Relaxed surfaces of Zr13N20Lu6 (R-3m)

Miller indices refer to the conventional cell with roughly a = 3.3 Å, c = 154.3 Å. A slab's termination, or an adsorbate's site, needn't be the most stable one. Unless it was free, the lattice is the bulk crystal's, which may come from another functional.

A (0001) slab (6 Lu, 20 N and 13 Zr atoms), relaxed in r2SCAN:
39
Lattice="3.3099 0 0 -1.655 2.8665 0 0 0 64.7889" pbc="T T F"
N 0 0 7.526
Zr 0 1.911 8.238
N 1.655 0.955 9.9
Lu 0 0 11.022
N 0 1.911 12.638
Lu 1.655 0.955 13.796
N 0 0 15.386
Zr 0 1.911 16.603
N 1.655 0.955 17.898
Zr 0 0 19.223
N 0 1.911 20.531
Zr 1.655 0.955 21.837
N 0 0 23.133
Zr 0 1.911 24.418
N 1.655 0.955 25.732
Lu 0 0 27.11
N 0 1.911 28.488
Zr 1.655 0.955 29.795
N 0 0 31.087
Zr 0 1.911 32.394
N 1.655 0.955 33.702
Zr 0 0 34.994
N 0 1.911 36.301
Lu 1.655 0.955 37.679
N 0 0 39.057
Zr 0 1.911 40.371
N 1.655 0.955 41.656
Zr 0 0 42.952
N 0 1.911 44.258
Zr 1.655 0.955 45.566
N 0 0 46.891
Zr 0 1.911 48.186
N 1.655 0.955 49.403
Lu 0 0 50.993
N 0 1.911 52.15
Lu 1.655 0.955 53.767
N 0 0 54.889
Zr 0 1.911 56.551
N 1.655 0.955 57.263

A (0001) slab with Lu2N14Zr11 beyond the crystal's formula (8 Lu, 34 N and 24 Zr atoms), relaxed in r2SCAN:
66
Lattice="3.3099 0 0 -1.655 2.8665 0 0 0 100.5785" pbc="T T F"
N 0 0 7.868
Zr 0 1.911 8.573
N 1.655 0.955 10.252
Zr 0 0 11.429
N 0 1.911 12.717
Zr 1.655 0.955 14.07
N 0 0 15.378
Zr 0 1.911 16.647
N 1.655 0.955 17.955
Lu 0 0 19.342
N 0 1.911 20.717
Zr 1.655 0.955 22.025
N 0 0 23.311
Zr 0 1.911 24.621
N 1.655 0.955 25.933
Zr 0 0 27.217
N 0 1.911 28.524
Lu 1.655 0.955 29.908
N 0 0 31.28
Zr 0 1.911 32.596
N 1.655 0.955 33.884
Zr 0 0 35.176
N 0 1.911 36.482
Zr 1.655 0.955 37.796
N 0 0 39.116
Zr 0 1.911 40.406
N 1.655 0.955 41.639
Lu 0 0 43.204
N 0 1.911 44.383
Lu 1.655 0.955 45.975
N 0 0 47.115
Zr 0 1.911 48.77
N 1.655 0.955 49.402
N 0 1.911 51.176
Zr 1.655 0.955 51.809
N 0 0 53.463
Lu 0 1.911 54.604
N 1.655 0.955 56.196
Lu 0 0 57.374
N 0 1.911 58.94
Zr 1.655 0.955 60.172
N 0 0 61.462
Zr 0 1.911 62.783
N 1.655 0.955 64.096
Zr 0 0 65.402
N 0 1.911 66.695
Zr 1.655 0.955 67.982
N 0 0 69.298
Lu 0 1.911 70.671
N 1.655 0.955 72.054
Zr 0 0 73.361
N 0 1.911 74.645
Zr 1.655 0.955 75.957
N 0 0 77.268
Zr 0 1.911 78.553
N 1.655 0.955 79.861
Lu 0 0 81.236
N 0 1.911 82.623
Zr 1.655 0.955 83.931
N 0 0 85.201
Zr 0 1.911 86.508
N 1.655 0.955 87.861
Zr 0 0 89.149
N 0 1.911 90.326
Zr 1.655 0.955 92.006
N 0 0 92.711
